Relaxed point defects in ThBa2Te4 (I-42d)

Each is one defect in a periodic cell, named by the atoms that it adds and removes. Nearby atoms may have rearranged, and its site needn't be the most stable one. Unless it was free, the lattice is the bulk crystal's, which may come from another functional.

One Te vacancy (Ba16Te31Th8, charge +2), relaxed in r2SCAN+rVV10:
55
Lattice="-9.8819 9.8819 0 9.8819 9.8819 0 0 9.8819 -10.1638" pbc="T T T"
Te 6.77 19.07 -9.86
Te -3.175 19.157 -9.908
Te -6.757 20.435 -9.852
Te 3.076 20.428 -9.837
Te 0.387 17.253 -8.968
Ba -6.046 17.281 -8.929
Ba 3.886 17.286 -8.931
Ba 6.022 22.192 -8.946
Ba -3.856 22.253 -8.898
Te 3.076 14.135 -8.009
Te -3.172 15.409 -7.95
Te 6.757 15.492 -7.989
Te 3.117 24.008 -7.995
Th -0.003 24.694 -7.624
Th -0.068 14.537 -7.454
Te 0.685 8.038 -7.292
Te -0.72 11.531 -7.279
Te -0.632 21.456 -7.342
Ba -2.336 18.553 -6.527
Ba 2.522 10.968 -6.411
Ba 7.348 18.576 -6.372
Ba 2.516 20.925 -6.391
Te -4.217 11.666 -5.465
Te 5.677 11.672 -5.482
Te -5.525 17.945 -5.486
Te 4.098 17.899 -5.542
Th -4.941 14.8 -5.12
Th 4.971 14.797 -5.086
Te -8.063 14.125 -4.728
Te 1.819 14.096 -4.717
Te -1.749 15.519 -4.738
Te 8.088 15.51 -4.691
Ba 1.15 7.437 -3.938
Ba -1.121 12.342 -3.845
Ba -1.103 22.221 -3.848
Ba 1.148 17.246 -3.746
Te -1.75 9.164 -2.95
Te 1.823 10.588 -2.978
Te -1.804 19.05 -2.996
Te 1.814 20.436 -2.96
Th -4.944 9.89 -2.551
Th 4.968 9.893 -2.61
Te 4.104 6.774 -2.161
Te -4.223 13.012 -2.211
Te 5.675 13.009 -2.201
Te 4.35 16.615 -2.209
Ba 2.515 3.771 -1.293
Ba 2.521 13.718 -1.279
Ba -2.526 15.989 -1.308
Ba -2.344 6.13 -1.174
Te -0.712 13.148 -0.406
Te 0.697 16.644 -0.395
Te -0.629 3.214 -0.347
Th -0.064 10.135 -0.25
Th 0.007 19.759 -0.063

One Te vacancy (Ba16Te31Th8, charge +1, atomic moments summing to 0.4 μB), loosely relaxed in r2SCAN+rVV10:
55
Lattice="-9.8819 9.8819 0 9.8819 9.8819 0 0 9.8819 -10.1638" pbc="T T T"
Te 6.764 19.068 -9.854
Te -3.183 19.156 -9.904
Te -6.765 20.433 -9.849
Te 3.096 20.434 -9.845
Te 0.382 17.264 -8.985
Ba -6.05 17.281 -8.929
Ba 3.865 17.288 -8.924
Ba -3.855 22.249 -8.896
Ba 6.028 22.198 -8.945
Te 3.092 14.134 -8.002
Te -3.186 15.414 -7.956
Te 6.755 15.495 -7.993
Te 3.112 24.008 -7.994
Th -0.004 24.688 -7.633
Th -0.066 14.597 -7.439
Te 0.687 8.031 -7.283
Te -0.715 11.541 -7.274
Te -0.636 21.461 -7.34
Ba -2.277 18.508 -6.532
Ba 2.518 10.974 -6.411
Ba 7.355 18.583 -6.376
Ba 2.507 20.918 -6.398
Te -4.232 11.672 -5.476
Te 5.679 11.663 -5.483
Te 4.111 17.903 -5.533
Te -5.51 17.952 -5.495
Th -4.93 14.803 -5.11
Th 4.968 14.79 -5.081
Te -8.065 14.131 -4.723
Te 1.839 14.088 -4.697
Te -1.795 15.504 -4.701
Te 8.086 15.508 -4.697
Ba 1.129 7.436 -3.897
Ba -1.123 12.344 -3.851
Ba 1.121 17.242 -3.806
Ba -1.105 22.222 -3.849
Te -1.783 9.172 -2.981
Te 1.832 10.588 -2.99
Te -1.804 19.057 -2.987
Te 1.812 20.429 -2.967
Th -4.937 9.881 -2.568
Th 4.963 9.893 -2.606
Te 4.107 6.77 -2.155
Te -4.237 13.001 -2.203
Te 5.677 13.01 -2.2
Te 4.373 16.606 -2.2
Ba 2.508 3.77 -1.28
Ba 2.521 13.717 -1.274
Ba -2.524 15.984 -1.304
Ba -2.292 6.169 -1.164
Te -0.632 3.209 -0.355
Te -0.713 13.145 -0.415
Te 0.7 16.651 -0.412
Th -0.065 10.095 -0.254
Th 0.002 19.766 -0.058

One Ba vacancy (Ba15Te32Th8, charge -2), relaxed in r2SCAN+rVV10:
55
Lattice="-9.8819 9.8819 0 9.8819 9.8819 0 0 9.8819 -10.1638" pbc="T T T"
Th -0.074 19.821 -10.12
Te 6.759 19.069 -9.793
Te -3.203 19.271 -9.782
Te -6.772 20.447 -9.795
Te 3.114 20.448 -9.806
Ba -6.067 17.299 -8.906
Ba 3.822 17.283 -8.896
Ba 6.065 22.231 -8.884
Te 3.102 14.139 -7.991
Te 6.676 15.311 -8.009
Te -3.134 15.515 -7.996
Te 3.109 24.017 -7.981
Th -0.08 24.657 -7.67
Th 0.018 14.83 -7.617
Te 0.678 8.034 -7.251
Te -0.676 11.682 -7.252
Te -0.68 21.58 -7.254
Te 0.663 17.956 -7.234
Ba -2.485 8.72 -6.368
Ba 2.537 11.011 -6.41
Ba -2.513 18.715 -6.415
Ba 2.481 20.876 -6.353
Te -4.231 11.675 -5.468
Te -5.632 17.92 -5.462
Te 4.24 17.921 -5.468
Te 5.652 11.679 -5.418
Th 4.968 14.786 -5.17
Th -4.932 14.794 -5.046
Te -8.052 14.126 -4.68
Te 1.829 14.134 -4.712
Te -1.811 15.526 -4.71
Te 8.072 15.5 -4.709
Ba 1.122 7.41 -3.808
Ba -1.106 12.362 -3.817
Ba 1.117 17.29 -3.808
Ba -1.109 22.225 -3.821
Te -1.816 9.206 -2.912
Te 1.823 10.575 -2.947
Te -1.816 19.063 -2.912
Te 1.818 20.447 -2.915
Th 4.944 9.924 -2.577
Th -4.919 9.935 -2.444
Te 4.245 6.784 -2.171
Te -4.237 13.03 -2.194
Te 4.242 16.658 -2.176
Te 5.654 13.021 -2.135
Ba -2.481 6.104 -1.257
Ba 2.486 13.716 -1.275
Ba 2.533 3.816 -1.216
Ba -2.512 15.879 -1.211
Te -0.672 3.134 -0.38
Te 0.687 6.786 -0.364
Te -0.668 13.009 -0.382
Te 0.671 16.63 -0.383
Th -9.859 9.885 -0.013

One Th vacancy (Ba16Te32Th7, charge -4), relaxed in r2SCAN+rVV10:
55
Lattice="-9.8819 9.8819 0 9.8819 9.8819 0 0 9.8819 -10.1638" pbc="T T T"
Te 6.571 19.046 -9.923
Te -6.561 20.475 -9.919
Te -3.076 19.048 -9.811
Te 3.075 20.473 -9.81
Ba -6.15 17.324 -8.934
Ba 3.79 17.299 -8.915
Ba -3.793 22.225 -8.911
Ba 6.139 22.197 -8.929
Te 3.124 14.145 -7.989
Te -3.198 15.523 -7.983
Te 6.75 15.499 -7.992
Te 3.184 23.996 -7.98
Th -0.048 14.804 -7.644
Th 0.038 24.728 -7.637
Te 0.691 17.936 -7.187
Te -0.697 21.586 -7.196
Te 0.758 7.909 -7.046
Te -0.757 11.852 -7.048
Ba -2.413 8.794 -6.523
Ba 2.415 10.971 -6.522
Ba -2.51 18.633 -6.422
Ba 2.505 20.896 -6.418
Te -4.236 11.708 -5.462
Te 5.585 11.711 -5.492
Te -5.645 17.932 -5.459
Te 4.309 17.934 -5.494
Th -4.942 14.824 -5.079
Th 4.946 14.825 -5.079
Te -8.052 14.117 -4.707
Te 1.836 14.183 -4.676
Te -1.825 15.521 -4.71
Te 8.059 15.456 -4.678
Ba -1.126 12.387 -3.756
Ba 1.13 7.371 -3.744
Ba 1.087 17.345 -3.649
Ba -1.09 22.176 -3.646
Te -1.974 19.005 -3.124
Te 1.964 20.517 -3.122
Te -1.824 9.187 -2.974
Te 1.822 10.571 -2.976
Th 4.963 9.841 -2.533
Th -4.964 9.927 -2.543
Te 4.227 6.69 -2.184
Te 5.617 13.008 -2.176
Te -4.233 13.07 -2.187
Te 4.255 16.638 -2.181
Ba -2.466 6.089 -1.257
Ba 2.463 13.674 -1.256
Ba 2.436 3.736 -1.235
Ba -2.436 16.031 -1.239
Te 0.707 6.803 -0.353
Te -0.711 12.957 -0.363
Te -0.712 3.309 -0.25
Te 0.718 16.446 -0.248
Th -0.001 9.885 0.001

One Th vacancy (Ba16Te32Th7, charge -3, atomic moments summing to 0.6 μB), relaxed in r2SCAN+rVV10:
55
Lattice="-9.8819 9.8819 0 9.8819 9.8819 0 0 9.8819 -10.1638" pbc="T T T"
Te 6.564 19.068 -9.914
Te -6.561 20.477 -9.914
Te -3.081 19.04 -9.823
Te 3.049 20.461 -9.832
Ba -6.153 17.327 -8.931
Ba 3.787 17.305 -8.919
Ba -3.785 22.222 -8.916
Ba 6.043 22.211 -8.926
Te 3.126 14.159 -7.97
Te -3.186 15.522 -7.966
Te 6.75 15.495 -7.984
Te 3.172 24.007 -7.973
Th -0.005 14.927 -7.552
Th 0.035 24.734 -7.621
Te -0.767 11.866 -7.254
Te 0.703 17.993 -7.179
Te -0.7 21.602 -7.209
Te 0.752 7.924 -7.037
Ba 2.433 10.971 -6.524
Ba 7.448 18.65 -6.531
Ba -2.521 18.649 -6.429
Ba 2.511 20.911 -6.424
Te -4.211 11.699 -5.474
Te 5.583 11.718 -5.488
Te -5.648 17.932 -5.451
Te 4.296 17.936 -5.489
Th -4.937 14.829 -5.088
Th 4.948 14.832 -5.098
Te -8.049 14.112 -4.698
Te 1.811 14.182 -4.687
Te 8.059 15.447 -4.656
Te -1.806 15.529 -4.708
Ba -1.114 12.366 -3.808
Ba 1.127 7.356 -3.73
Ba -1.089 22.153 -3.687
Ba 1.089 17.36 -3.632
Te -1.972 19 -3.127
Te 1.969 20.533 -3.124
Te -1.82 9.173 -2.971
Te 1.814 10.566 -2.991
Th 4.963 9.833 -2.531
Th -4.961 9.921 -2.543
Te 4.224 6.688 -2.179
Te 5.646 13 -2.166
Te -4.206 13.06 -2.208
Te 4.248 16.633 -2.184
Ba 2.465 13.667 -1.264
Ba 2.497 3.73 -1.239
Ba -2.502 6.075 -1.236
Ba -2.443 16.033 -1.235
Te -0.72 12.941 -0.407
Te 0.671 6.729 -0.326
Te 0.709 16.431 -0.229
Th -0.021 9.889 -0.054
Te -0.629 3.241 -0.034

One interstitial Te atom (Ba16Te33Th8, charge -2), loosely relaxed in r2SCAN+rVV10:
57
Lattice="-9.8819 9.8819 0 9.8819 9.8819 0 0 9.8819 -10.1638" pbc="T T T"
Te 6.655 19.122 -10.124
Th 0.042 19.84 -10.115
Te -6.718 20.481 -9.96
Te -3.111 19.154 -9.822
Te 3.154 20.511 -9.814
Ba -6.089 17.368 -8.872
Ba 3.91 17.37 -8.905
Ba -3.851 22.291 -8.874
Ba -3.609 12.308 -8.836
Te -0.313 9.98 -8.159
Te 6.808 15.538 -7.95
Te -3.157 15.59 -7.984
Te 3.251 24.039 -7.954
Te 3.145 14.239 -7.948
Th 0.062 15.168 -7.55
Th 0.052 24.605 -7.491
Te 0.765 18.184 -7.184
Te -0.71 21.533 -7.198
Te -8.903 17.393 -6.797
Te -0.835 12.573 -6.727
Ba -2.533 18.669 -6.471
Ba 2.295 11.105 -6.436
Ba 2.592 20.994 -6.444
Ba -2.383 8.597 -6.199
Te 5.55 11.722 -5.487
Te 4.285 17.97 -5.467
Te -4.183 11.683 -5.369
Te -5.599 18.001 -5.384
Th 4.958 14.845 -5.027
Th -4.899 14.867 -5.031
Te -7.985 14.091 -4.628
Te 1.913 14.201 -4.58
Te 8.079 15.497 -4.594
Te -1.845 15.658 -4.626
Ba 1.181 17.312 -3.824
Ba -1.127 22.276 -3.842
Ba 1.208 7.356 -3.573
Ba -1.132 12.507 -3.535
Te -1.878 19.082 -3.219
Te 1.947 20.514 -3.17
Te -1.732 9.242 -2.869
Te 1.801 10.628 -2.919
Th 4.927 9.927 -2.602
Th -4.894 9.939 -2.536
Te 5.638 13.04 -2.163
Te 4.305 16.708 -2.151
Te 4.289 6.743 -2.147
Te -4.244 13.086 -2.118
Ba 2.482 3.852 -1.202
Ba -2.452 6.089 -1.208
Ba 2.53 13.79 -1.185
Ba -2.421 16.014 -1.216
Th -0.029 19.825 -0.761
Te -0.668 3.16 -0.426
Te 0.74 16.737 -0.361
Te 0.705 6.823 -0.253
Te -0.626 13.09 -0.235

One interstitial Te atom (Ba16Te33Th8, charge -1, atomic moments summing to 0.5 μB), loosely relaxed in r2SCAN+rVV10:
57
Lattice="-9.8819 9.8819 0 9.8819 9.8819 0 0 9.8819 -10.1638" pbc="T T T"
Th 0.031 19.832 -10.119
Te 6.718 19.145 -10.028
Te -6.706 20.485 -9.969
Te -3.105 19.148 -9.831
Te 3.15 20.501 -9.818
Ba -3.736 12.366 -8.856
Ba -6.079 17.375 -8.869
Ba 3.909 17.366 -8.902
Ba -3.857 22.277 -8.888
Te -0.095 10.002 -7.991
Te 3.139 14.236 -7.962
Te 6.791 15.52 -7.962
Te -3.162 15.607 -7.986
Te 3.219 24.04 -7.961
Th 0.061 15.146 -7.602
Th 0.01 24.562 -7.546
Te 0.759 18.155 -7.198
Te -0.712 21.518 -7.206
Te -0.908 12.511 -6.811
Te -8.917 17.353 -6.831
Ba -2.524 18.669 -6.456
Ba 2.57 20.982 -6.437
Ba -2.395 8.594 -6.265
Ba 2.409 11.204 -6.34
Te 5.623 11.744 -5.464
Te 4.281 17.978 -5.467
Te -4.218 11.691 -5.371
Te -5.593 18.022 -5.37
Th -4.909 14.87 -5.039
Th 4.963 14.863 -5.02
Te -1.821 15.623 -4.659
Te -8.002 14.111 -4.649
Te 1.893 14.209 -4.602
Te 8.075 15.504 -4.609
Ba 1.175 17.317 -3.832
Ba -1.123 22.284 -3.837
Ba 1.196 7.37 -3.582
Ba -1.125 12.483 -3.565
Te -1.862 19.076 -3.174
Te 1.917 20.521 -3.151
Te -1.742 9.236 -2.895
Te 1.805 10.625 -2.906
Th -4.893 9.941 -2.551
Th 4.944 9.925 -2.565
Te 5.635 13.045 -2.158
Te 4.291 16.708 -2.155
Te 4.288 6.758 -2.138
Te -4.242 13.091 -2.131
Ba 2.478 3.851 -1.217
Ba -2.463 6.086 -1.217
Ba 2.518 13.792 -1.2
Ba -2.427 16.008 -1.226
Th -0.001 19.824 -0.714
Te -0.672 3.137 -0.361
Te 0.701 6.813 -0.266
Te -0.636 13.076 -0.261
Te 0.718 16.754 -0.335

One interstitial Ba atom (Ba17Te32Th8, charge +2), loosely relaxed in r2SCAN+rVV10:
57
Lattice="-9.8819 9.8819 0 9.8819 9.8819 0 0 9.8819 -10.1638" pbc="T T T"
Th -0.008 19.798 -10.019
Te -6.85 20.465 -9.914
Te 3.082 20.457 -9.867
Te -3.243 19.135 -9.728
Ba -6.079 17.304 -8.879
Ba 3.861 17.314 -8.947
Ba 6.023 22.222 -8.903
Ba -3.817 22.33 -8.894
Ba 8.569 18.328 -8.467
Te 3.131 14.155 -7.976
Te -3.142 15.46 -7.97
Te 3.156 24.008 -7.982
Te 6.84 15.603 -7.937
Th 0 14.819 -7.556
Th 0.109 24.547 -7.39
Te -0.795 11.597 -7.239
Te 0.717 17.949 -7.227
Te -0.698 21.495 -7.206
Te 1.056 7.638 -6.684
Ba -2.483 18.591 -6.476
Ba 2.558 20.861 -6.491
Ba 2.401 10.947 -6.44
Ba -2.501 8.771 -5.562
Te 5.582 11.705 -5.568
Te -5.566 17.927 -5.455
Te 4.219 17.906 -5.49
Te -4.241 11.678 -5.381
Th -4.921 14.812 -5.058
Th 4.907 14.805 -5.017
Te -8.035 14.076 -4.667
Te 1.798 14.098 -4.721
Te -1.777 15.493 -4.748
Te 8.044 15.51 -4.557
Ba 1.165 17.268 -3.904
Ba -1.199 22.28 -3.922
Ba -1.1 12.392 -3.742
Ba 1.169 7.303 -3.454
Te -1.759 19.068 -3.241
Te 1.918 20.539 -3.187
Te 1.768 10.583 -2.994
Th 4.842 9.94 -2.865
Te -1.717 9.292 -2.558
Th -4.967 9.94 -2.402
Te 5.574 13.025 -2.251
Te 4.312 6.741 -2.203
Te 4.218 16.682 -2.165
Te -4.237 13.035 -2.143
Ba -2.425 15.933 -1.377
Ba 2.46 13.735 -1.257
Ba 2.501 3.901 -1.229
Ba -2.535 6.084 -1.182
Th 0.102 20.033 -0.844
Te -0.718 3.18 -0.441
Te 0.711 16.893 -0.4
Te 6.518 9.445 -0.294
Te -0.65 13.071 -0.276
Te 0.632 6.716 -0.193

One interstitial Ba atom (Ba17Te32Th8, charge +1, atomic moments summing to 0.6 μB), loosely relaxed in r2SCAN+rVV10:
57
Lattice="-9.8819 9.8819 0 9.8819 9.8819 0 0 9.8819 -10.1638" pbc="T T T"
Th -0.017 19.797 -10.016
Te -6.82 20.481 -9.902
Te 3.064 20.476 -9.85
Te -3.236 19.127 -9.73
Ba -6.099 17.307 -8.892
Ba 3.855 17.329 -8.949
Ba 6.04 22.227 -8.913
Ba -3.832 22.317 -8.904
Ba 8.616 18.336 -8.469
Te 3.13 14.164 -7.98
Te -3.152 15.471 -7.977
Te 3.158 24.007 -7.979
Te 6.826 15.582 -7.944
Th -0.007 14.817 -7.567
Th 0.092 24.578 -7.411
Te -0.78 11.636 -7.227
Te 0.714 17.949 -7.221
Te -0.702 21.517 -7.196
Te 1.075 7.643 -6.665
Ba -2.475 18.592 -6.473
Ba 2.545 20.865 -6.477
Ba 2.404 10.951 -6.444
Ba -2.523 8.744 -5.6
Te 5.589 11.709 -5.566
Te -5.552 17.925 -5.455
Te 4.202 17.895 -5.496
Te -4.245 11.677 -5.395
Th -4.923 14.811 -5.063
Th 4.909 14.805 -5.029
Te -1.782 15.483 -4.756
Te -8.031 14.088 -4.668
Te 1.803 14.104 -4.723
Te 8.052 15.484 -4.568
Ba 1.156 17.275 -3.871
Ba -1.158 22.252 -3.859
Ba -1.096 12.386 -3.754
Ba 1.174 7.306 -3.451
Te -1.789 19.044 -3.242
Te 1.937 20.521 -3.189
Te 1.781 10.582 -2.994
Th 4.86 9.936 -2.856
Te -1.72 9.288 -2.581
Th -4.979 9.938 -2.414
Te 4.313 6.739 -2.2
Te -4.235 13.037 -2.155
Te 5.571 13.028 -2.249
Te 4.236 16.681 -2.173
Ba -2.411 15.933 -1.373
Ba 2.446 13.753 -1.255
Ba 2.492 3.888 -1.235
Ba -2.525 6.091 -1.191
Th 0.071 20.03 -0.804
Te -0.73 3.233 -0.41
Te 0.722 16.833 -0.433
Te 6.492 9.432 -0.266
Te -0.663 13.054 -0.286
Te 0.64 6.729 -0.196

One interstitial Th atom (Ba16Te32Th9, charge +4), loosely relaxed in r2SCAN+rVV10:
57
Lattice="-9.8819 9.8819 0 9.8819 9.8819 0 0 9.8819 -10.1638" pbc="T T T"
Th -0.006 19.803 -10.055
Te 3.148 20.427 -9.89
Te -6.801 20.486 -9.892
Te -3.219 19.159 -9.73
Ba -6.058 17.33 -8.857
Ba 3.858 17.305 -8.913
Ba 6.04 22.222 -8.909
Ba -3.81 22.349 -8.873
Th 8.658 18.204 -8.533
Te -3.138 15.466 -7.98
Te 6.963 15.724 -8.045
Te 3.164 24.02 -8.001
Te 3.145 14.171 -7.939
Th 0.025 14.943 -7.573
Te -0.805 11.239 -7.516
Th 0.144 24.435 -7.394
Te 0.702 17.982 -7.217
Te -0.708 21.464 -7.193
Te 0.944 7.645 -6.69
Ba 2.587 20.856 -6.498
Ba 2.406 10.963 -6.419
Ba -2.522 18.604 -6.441
Ba -2.569 8.747 -5.619
Te 5.57 11.72 -5.527
Te 4.184 17.866 -5.451
Te -4.198 11.697 -5.426
Te -5.626 17.936 -5.437
Th -4.924 14.82 -5.079
Th 4.836 14.779 -4.88
Te -1.766 15.491 -4.797
Te -8.035 14.082 -4.669
Te 1.726 14.093 -4.719
Te 7.976 15.482 -4.596
Ba 1.13 17.295 -3.879
Ba -1.198 22.287 -3.894
Ba -1.115 12.365 -3.772
Ba 1.143 7.293 -3.447
Te -1.794 19.093 -3.166
Te 1.936 20.565 -3.195
Te 1.747 10.575 -2.975
Th 4.828 9.938 -2.802
Te -1.737 9.269 -2.607
Th -4.959 9.932 -2.403
Te 4.306 6.775 -2.173
Te -4.225 13.022 -2.161
Te 5.596 13.01 -2.19
Te 4.162 16.665 -2.117
Ba -2.424 15.901 -1.486
Ba 2.462 13.694 -1.256
Ba 2.538 3.925 -1.221
Ba -2.55 6.117 -1.19
Th 0.152 20.188 -0.796
Te -0.709 3.28 -0.391
Te 0.668 16.963 -0.351
Te -0.652 13.079 -0.279
Te 0.641 6.746 -0.19
Te 6.638 9.376 -0.201

One interstitial Th atom (Ba16Te32Th9, charge +3, atomic moments summing to 0.7 μB), loosely relaxed in r2SCAN+rVV10:
57
Lattice="-9.8819 9.8819 0 9.8819 9.8819 0 0 9.8819 -10.1638" pbc="T T T"
Th -0.012 19.801 -10.049
Te 3.128 20.441 -9.878
Te -6.794 20.493 -9.882
Te -3.217 19.157 -9.727
Ba -6.066 17.329 -8.87
Ba 3.869 17.311 -8.922
Ba 6.048 22.233 -8.913
Ba -3.809 22.356 -8.876
Th 8.718 18.297 -8.528
Te 6.977 15.728 -8.084
Te -3.143 15.479 -7.984
Te 3.165 24.018 -8.001
Te 3.148 14.175 -7.948
Th 0.014 14.906 -7.59
Te -0.796 11.334 -7.41
Th 0.126 24.468 -7.427
Te 0.693 17.964 -7.207
Te -0.708 21.482 -7.199
Te 0.977 7.65 -6.678
Ba 2.571 20.856 -6.485
Ba 2.42 10.968 -6.419
Ba -2.514 18.609 -6.442
Ba -2.586 8.722 -5.631
Te 5.586 11.717 -5.527
Te 4.167 17.853 -5.467
Te -4.211 11.69 -5.431
Te -5.611 17.938 -5.438
Th -4.925 14.815 -5.084
Th 4.842 14.777 -4.9
Te -1.768 15.479 -4.796
Te -8.033 14.087 -4.677
Te 1.734 14.094 -4.722
Te 7.986 15.467 -4.606
Ba -1.176 22.269 -3.881
Ba -1.113 12.349 -3.801
Ba 1.121 17.289 -3.849
Ba 1.144 7.291 -3.445
Te -1.82 19.075 -3.169
Te 1.948 20.531 -3.185
Te 1.756 10.571 -2.979
Th 4.838 9.934 -2.791
Te -1.734 9.266 -2.614
Th -4.966 9.937 -2.398
Te 4.306 6.764 -2.178
Te -4.225 13.026 -2.169
Te 5.584 13.013 -2.195
Te 4.176 16.669 -2.128
Ba -2.419 15.906 -1.464
Ba 2.447 13.71 -1.258
Ba 2.527 3.911 -1.232
Ba -2.543 6.124 -1.199
Th 0.107 20.156 -0.747
Te -0.715 3.324 -0.43
Te -0.666 13.053 -0.303
Te 0.676 16.869 -0.339
Te 0.649 6.752 -0.188
Te 6.598 9.376 -0.165

Te in place of one Ba atom (Ba15Te33Th8, charge +2), loosely relaxed in r2SCAN+rVV10:
56
Lattice="-9.8819 9.8819 0 9.8819 9.8819 0 0 9.8819 -10.1638" pbc="T T T"
Te -3.1 19.446 -10.069
Th 0.154 19.873 -10.075
Te -6.659 20.555 -10.114
Th 9.737 19.705 -10.049
Te 6.712 19.034 -9.768
Te 3.242 20.473 -9.797
Ba 3.806 17.248 -8.896
Ba -6.043 17.344 -8.925
Ba 6.096 22.276 -8.906
Te -4.383 21.311 -8.287
Te 3.085 14.097 -8.003
Te 6.669 15.343 -8.015
Te -3.118 15.59 -8.049
Te 3.145 24.055 -8.011
Th -0.06 24.67 -7.685
Th 0.003 14.846 -7.602
Te 0.71 8.066 -7.261
Te -0.7 11.668 -7.249
Te 0.722 17.978 -7.231
Te -0.722 21.558 -7.244
Ba -2.445 18.655 -6.357
Ba 2.484 20.931 -6.381
Ba -2.454 8.711 -6.349
Ba 2.439 10.996 -6.305
Te -4.19 11.664 -5.53
Te 4.213 18.036 -5.479
Te -5.608 17.951 -5.438
Te 5.632 11.787 -5.242
Th 4.925 14.973 -5.248
Th -4.907 14.796 -5.083
Te -8.026 14.104 -4.724
Te 1.841 14.138 -4.724
Te -1.787 15.508 -4.741
Te 8.078 15.488 -4.749
Ba 1.138 7.37 -3.809
Ba -1.099 12.356 -3.787
Ba 1.112 17.269 -3.784
Ba -1.003 22.242 -3.8
Te 1.832 10.544 -2.889
Te -1.828 19.072 -2.889
Te -1.794 9.143 -2.745
Th -4.884 9.96 -2.724
Te 1.813 20.403 -2.649
Th 4.909 9.717 -2.489
Te 5.644 12.905 -2.464
Te -4.257 13.023 -2.272
Te 4.242 6.705 -2.16
Te 4.311 16.684 -2.203
Ba 2.495 3.908 -1.259
Ba -2.437 5.987 -1.315
Ba 2.513 13.737 -1.301
Ba -2.485 15.836 -1.227
Te -0.677 3.094 -0.359
Te -0.629 13.009 -0.35
Te 0.694 16.656 -0.36
Te 0.665 6.808 -0.336

Te in place of one Ba atom (Ba15Te33Th8, charge -2), relaxed in r2SCAN+rVV10:
56
Lattice="-9.8819 9.8819 0 9.8819 9.8819 0 0 9.8819 -10.1638" pbc="T T T"
Th -0.026 19.811 -10.148
Te -3.103 19.104 -10.011
Te -6.898 20.405 -9.961
Te 6.733 19.055 -9.799
Te 3.134 20.46 -9.796
Ba 3.801 17.295 -8.923
Ba -6.014 17.376 -8.886
Ba 6.098 22.234 -8.842
Te 3.062 14.185 -8.03
Te 6.679 15.356 -8.049
Te -3.118 15.545 -8.024
Te 3.141 24.072 -8.011
Te -4.28 21.161 -7.754
Th -0.051 24.669 -7.696
Th 0.007 14.84 -7.649
Te 0.705 8.032 -7.266
Te -0.667 11.686 -7.27
Te 0.686 17.978 -7.275
Te -0.62 21.601 -7.261
Ba 2.548 11.006 -6.452
Ba -2.454 8.73 -6.416
Ba -2.474 18.705 -6.415
Ba 2.514 20.934 -6.391
Te -4.209 11.694 -5.47
Te 4.24 18.013 -5.511
Te -5.598 17.938 -5.388
Th 4.928 14.948 -5.295
Te 5.619 11.878 -5.054
Th -4.912 14.81 -5.028
Te 8.062 15.49 -4.758
Te -8.033 14.155 -4.707
Te 1.843 14.158 -4.737
Te -1.796 15.508 -4.719
Ba 1.13 7.421 -3.829
Ba -1.071 12.354 -3.836
Ba 1.104 17.299 -3.837
Ba -1.043 22.248 -3.809
Te -1.784 9.201 -3.039
Te 1.809 20.452 -3.028
Te 1.865 10.575 -2.947
Te -1.824 19.066 -2.913
Th -4.909 9.924 -2.566
Th 4.931 9.838 -2.452
Te -4.217 13.007 -2.198
Te 4.252 16.665 -2.215
Te 4.252 6.725 -2.132
Te 5.684 12.947 -2.023
Ba 2.533 3.801 -1.253
Ba -2.467 6.066 -1.328
Ba 2.509 13.732 -1.292
Ba -2.478 15.859 -1.23
Te -0.653 3.139 -0.384
Te 0.682 6.782 -0.403
Te -0.651 12.997 -0.399
Te 0.699 16.629 -0.404
Th -0.014 19.747 -0.083

Te in place of one Ba atom (Ba15Te33Th8, charge -4), loosely relaxed in r2SCAN+rVV10:
56
Lattice="-9.8819 9.8819 0 9.8819 9.8819 0 0 9.8819 -10.1638" pbc="T T T"
Th -0.055 19.819 -10.141
Te -3.141 19.162 -9.881
Te -6.853 20.43 -9.864
Te 6.767 19.108 -9.711
Te 3.089 20.526 -9.703
Ba -6.113 17.314 -8.917
Ba 3.758 17.362 -8.927
Ba -3.748 12.363 -8.726
Te 2.856 14.312 -8.253
Te 6.842 15.652 -8.253
Te -3.164 15.594 -8.063
Te -4.226 22.114 -7.95
Te 3.117 24.02 -8.003
Th -0.085 14.859 -7.664
Th -0.052 24.687 -7.741
Te 0.673 8.064 -7.287
Te 0.557 18.007 -7.273
Te -0.59 11.666 -7.228
Te -0.569 21.619 -7.244
Ba 2.706 10.999 -6.467
Ba -2.639 18.923 -6.472
Ba -2.492 8.715 -6.339
Ba 2.523 20.823 -6.307
Th 5.102 14.389 -5.935
Te -5.672 17.787 -5.563
Te 4.266 17.754 -5.539
Te -4.224 11.643 -5.42
Th -4.929 14.8 -5.095
Te 8.021 15.403 -4.852
Te 1.965 14.096 -4.837
Te -1.779 15.51 -4.778
Te 5.581 11.453 -4.735
Te -8.053 14.124 -4.716
Ba 1.127 7.415 -3.868
Ba 1.176 17.244 -3.893
Ba -1.021 12.359 -3.843
Ba -1.118 22.206 -3.764
Te -1.791 9.215 -2.982
Te 1.806 20.41 -2.961
Te 1.869 10.54 -2.887
Te -1.776 19.027 -2.856
Th -4.905 9.923 -2.417
Te 4.245 6.787 -2.172
Th 4.975 9.958 -2.183
Te -4.207 13.043 -2.198
Te 4.194 16.817 -2.075
Te 5.724 13.043 -1.777
Ba -2.52 6.104 -1.379
Ba 2.544 13.768 -1.35
Ba -2.465 15.894 -1.37
Ba -7.358 13.68 -1.345
Te 0.631 6.83 -0.45
Te -0.621 13.024 -0.418
Te 0.674 16.629 -0.419
Te -0.63 3.15 -0.348
Th 0.004 19.754 -0.043
